Relaxed surfaces of Bi2P3Se9 (P-1)

Miller indices refer to the conventional cell with roughly a = 6.8 Å, b = 12.2 Å, c = 17.9 Å, alpha = 94.1°, beta = 90.5°, gamma = 91.2°. A slab's termination, or an adsorbate's site, needn't be the most stable one. Unless it was free, the lattice is the bulk crystal's, which may come from another functional.

A (001) slab (8 Bi, 12 P and 36 Se atoms), relaxed in r2SCAN+rVV10:
56
Lattice="6.7963 0 0 -0.3385 12.2563 0 0 0 30.6003" pbc="T T F"
Se 5.557 11.023 7.116
Se 4.219 5.842 7.75
Se 4.116 1.87 7.777
Se 0.69 7.911 7.795
Se 0.906 4.488 7.927
P 0.229 9.973 8.342
Se 1.966 11.322 8.538
Bi 0.168 0.985 8.552
P 2.756 4.854 9.047
P 3.626 2.867 9.618
Bi 6.156 6.264 9.707
Se 4.375 8.662 10.298
P 6.132 9.919 10.403
Se 1.983 2.041 10.816
Se 5.327 3.372 10.916
Se 2.354 5.931 10.94
Se 5.648 12.068 10.862
Se 0.842 9.132 11.754
Bi 2.52 11.474 11.908
Se 5.475 6.452 13.021
Bi 3.413 4.361 13.231
Se 3.99 9.717 13.636
Se 4.323 1.348 13.763
Se 0.658 3.392 13.878
Se 0.719 12.112 13.907
P 0.19 5.47 14.271
Se 2.014 6.754 14.334
P 2.849 0.393 15.064
P 3.474 10.67 15.536
Se 4.309 4.308 16.266
P 6.132 5.593 16.329
Se 5.664 7.671 16.722
Se 5.264 11.208 16.693
Se 1.999 9.715 16.837
Se 2.332 1.346 16.964
Bi 2.909 6.702 17.369
Se 0.847 4.611 17.579
Bi 3.463 11.845 18.692
Se 5.48 1.931 18.846
Se 3.968 5.132 19.66
Se 0.995 7.691 19.684
Se 0.336 11.251 19.738
Se 4.339 9.022 19.784
P 0.19 1.144 20.197
Se 1.947 2.401 20.303
Bi 0.166 4.799 20.893
P 2.696 8.195 20.983
P 3.566 6.209 21.553
Bi 6.154 10.078 22.048
Se 4.017 11.997 22.062
P 6.093 1.09 22.258
Se 5.416 6.574 22.673
Se 5.633 3.152 22.806
Se 2.206 9.193 22.823
Se 2.104 5.221 22.85
Se 0.765 0.04 23.484

A (-111) slab (16 Bi, 24 P and 72 Se atoms), relaxed in r2SCAN+rVV10 with the first 52 atoms held:
112
Lattice="13.8535 0 0 2.049 18.9878 0 0 0 24.6895" pbc="T T F"
Se 11.681 5.906 10.051
Se 7.632 12.104 10.06
Se 3.748 18.302 10.148
P 4.238 3.657 10.163
P 8.096 8.662 10.248
P 4.231 14.889 10.174
P 12.087 2.422 10.283
P 14.237 10.014 10.283
Se 13.206 14.624 10.263
P 10.302 16.396 10.289
Bi 0.722 6.197 10.361
Bi 14.892 17.238 10.602
Bi 8.438 4.025 10.714
Se 5.452 5.325 10.922
Bi 10.437 12.202 10.927
Se 6.184 15.332 11.014
Se 14.118 2.724 11.065
Se 1.683 11.567 11.134
Se 10.085 9.068 11.177
Se 11.466 17.984 11.266
Se 3.648 2.148 11.612
Se 6.477 8.745 11.684
Se 9.558 14.89 11.735
Se 2.579 15.002 11.658
Se 10.53 2.412 11.804
Se 13.631 8.522 11.758
Se 5.44 12.508 12.931
Se 8.54 18.618 12.885
Se 2.638 6.028 13.031
Se 9.512 6.14 12.955
Se 12.594 12.285 13.006
Se 15.423 18.882 13.078
Se 7.604 3.046 13.423
Se 8.986 11.962 13.512
Se 3.534 9.463 13.555
Se 4.953 18.306 13.625
Se 12.886 5.698 13.675
Bi 8.634 8.828 13.763
Se 13.618 15.705 13.767
Bi 10.633 17.005 13.975
Bi 4.179 3.792 14.087
Bi 4.495 14.833 14.328
P 8.769 4.634 14.4
Se 5.865 6.406 14.427
P 4.834 11.016 14.406
P 10.974 12.368 14.441
P 6.983 18.608 14.407
Se 1.469 2.728 14.541
P 0.986 6.141 14.516
P 14.832 17.373 14.526
Se 11.439 8.926 14.629
Se 7.389 15.124 14.638
Se 6.227 4.181 7.267
Se 2.347 10.465 7.34
Se 5.432 16.549 7.272
Se 13.289 3.969 7.358
Se 9.503 10.338 7.435
Se 12.351 16.745 7.379
Se 4.282 1.053 7.86
Se 14.302 7.413 7.887
Se 5.834 9.755 7.952
Se 1.803 16.306 7.951
Se 9.7 3.678 8.066
Se 10.435 13.649 8.182
Bi 5.564 6.828 8.478
Bi 1.127 1.928 8.577
Bi 7.484 14.828 8.605
P 5.519 2.618 8.652
P 7.836 10.293 8.703
P 3.843 16.58 8.739
P 11.67 4.1 8.844
Se 2.661 4.431 8.798
P 1.701 8.981 8.766
Bi 15.094 12.821 8.768
P 11.682 15.374 8.817
Se 12.174 0.676 8.914
Se 8.269 6.839 8.984
Se 12.726 10.97 9.012
Se 4.22 13.081 8.989
Se 8.68 17.263 9.071
Se 7.125 1.713 9.869
Se 3.16 8.026 10.112
Se 2.057 13.004 14.578
Se 9.896 0.329 14.821
Se 10.39 3.767 15.619
Se 0.997 7.949 15.7
Se 6.345 10.06 15.677
Se 10.801 14.191 15.706
Se 4.847 1.366 15.776
P 7.4 16.931 15.846
P 7.388 5.656 15.872
Bi 3.977 8.21 15.922
P 3.516 12.049 15.923
Se 2.556 16.599 15.892
P 1.374 4.45 15.951
P 11.235 10.738 15.986
P 13.552 18.412 16.038
Bi 2.041 0.115 16.112
Bi 11.586 6.202 16.084
Bi 13.507 14.202 16.212
Se 8.636 7.381 16.507
Se 9.371 17.352 16.623
Se 3.414 4.724 16.738
Se 13.237 11.275 16.737
Se 12.74 0.989 16.83
Se 4.769 13.617 16.802
Se 6.72 4.285 17.311
Se 2.87 10.565 17.35
Se 9.567 10.693 17.255
Se 5.781 17.061 17.332
Se 13.639 4.481 17.418
Se 12.844 16.849 17.422
